Relaxed structures: P-3m1 SrMg2As2(0001) on Fm-3m BaO(100)

7 cells of SrMg2As2(0001) on 8 of BaO(100), with [1-100] along [011]; the film is strained by +2.3% and +1.3% in the plane and −0.9% along its normal. The learned potential PET-MAD placed the film on the substrate, for up to three pairs of terminations. DFT then relaxed up to 6 Å on each side of the interface, with the rest of the substrate held and the rest of the film rigid, and the same atoms of each slab alone.

The strained slab of P-3m1 SrMg2As2(0001) alone (42 As, 42 Mg and 21 Sr atoms), relaxed in r2SCAN+rVV10:
105
Lattice="-7.8013 0 0 -3.9007 -15.6027 0 0 0 33.6" pbc="T T F"
Mg -9.446 -14.146 6.96
Mg -5.545 -11.917 6.96
Mg -9.446 -9.688 6.96
Mg -5.545 -7.459 6.96
Mg -1.644 -5.23 6.96
Mg -5.545 -3.002 6.96
Mg -1.644 -0.772 6.96
As -4.239 -14.147 7.519
As -8.139 -11.918 7.519
As -4.239 -9.689 7.519
As -8.139 -7.46 7.519
As -4.239 -5.231 7.519
As -8.139 -3.002 7.519
As -4.239 -0.773 7.519
Sr -6.842 -14.147 9.503
Sr -10.742 -11.918 9.503
Sr -6.842 -9.689 9.503
Sr -2.941 -7.46 9.503
Sr -6.842 -5.231 9.503
Sr -2.941 -3.002 9.503
Sr -6.842 -0.773 9.503
As -9.44 -14.148 11.396
As -5.539 -11.919 11.396
As -9.44 -9.69 11.396
As -5.539 -7.461 11.396
As -1.639 -5.232 11.396
As -5.539 -3.003 11.396
As -1.639 -0.774 11.396
Mg -4.233 -14.147 12.196
Mg -8.134 -11.918 12.196
Mg -4.233 -9.689 12.196
Mg -8.134 -7.46 12.196
Mg -4.233 -5.231 12.196
Mg -8.134 -3.002 12.196
Mg -4.233 -0.773 12.196
Mg -9.441 -14.149 14.09
Mg -5.54 -11.92 14.09
Mg -9.441 -9.691 14.09
Mg -5.54 -7.462 14.09
Mg -1.639 -5.233 14.09
Mg -5.54 -3.004 14.09
Mg -1.639 -0.775 14.09
As -4.235 -14.148 14.889
As -8.136 -11.919 14.889
As -4.235 -9.69 14.889
As -8.136 -7.461 14.889
As -4.235 -5.232 14.889
As -8.136 -3.003 14.889
As -4.235 -0.774 14.889
Sr -6.837 -14.149 16.803
Sr -10.737 -11.92 16.803
Sr -6.837 -9.691 16.803
Sr -2.936 -7.462 16.803
Sr -6.837 -5.233 16.803
Sr -2.936 -3.004 16.803
Sr -6.837 -0.775 16.803
As -9.439 -14.147 18.716
As -5.538 -11.918 18.716
As -9.439 -9.689 18.716
As -5.538 -7.46 18.716
As -1.637 -5.231 18.716
As -5.538 -3.002 18.716
As -1.637 -0.773 18.716
Mg -4.233 -14.147 19.514
Mg -8.134 -11.918 19.514
Mg -4.233 -9.689 19.514
Mg -8.134 -7.46 19.514
Mg -4.233 -5.231 19.514
Mg -8.134 -3.002 19.514
Mg -4.233 -0.773 19.514
Mg -9.441 -14.149 21.408
Mg -5.54 -11.92 21.408
Mg -9.441 -9.691 21.408
Mg -5.54 -7.462 21.408
Mg -1.639 -5.233 21.408
Mg -5.54 -3.004 21.408
Mg -1.639 -0.775 21.408
As -4.235 -14.148 22.207
As -8.136 -11.919 22.207
As -4.235 -9.69 22.207
As -8.136 -7.461 22.207
As -4.235 -5.232 22.207
As -8.136 -3.003 22.207
As -4.235 -0.774 22.207
Sr -6.834 -14.148 24.099
Sr -10.735 -11.919 24.099
Sr -6.834 -9.69 24.099
Sr -2.934 -7.461 24.099
Sr -6.834 -5.232 24.099
Sr -2.934 -3.003 24.099
Sr -6.834 -0.775 24.099
As -9.442 -14.148 26.084
As -5.542 -11.919 26.084
As -9.442 -9.69 26.084
As -5.542 -7.461 26.084
As -1.641 -5.232 26.084
As -5.542 -3.003 26.084
As -1.641 -0.775 26.084
Mg -4.236 -14.146 26.64
Mg -8.137 -11.917 26.64
Mg -4.236 -9.688 26.64
Mg -8.137 -7.459 26.64
Mg -4.236 -5.23 26.64
Mg -8.137 -3.001 26.64
Mg -4.236 -0.772 26.64
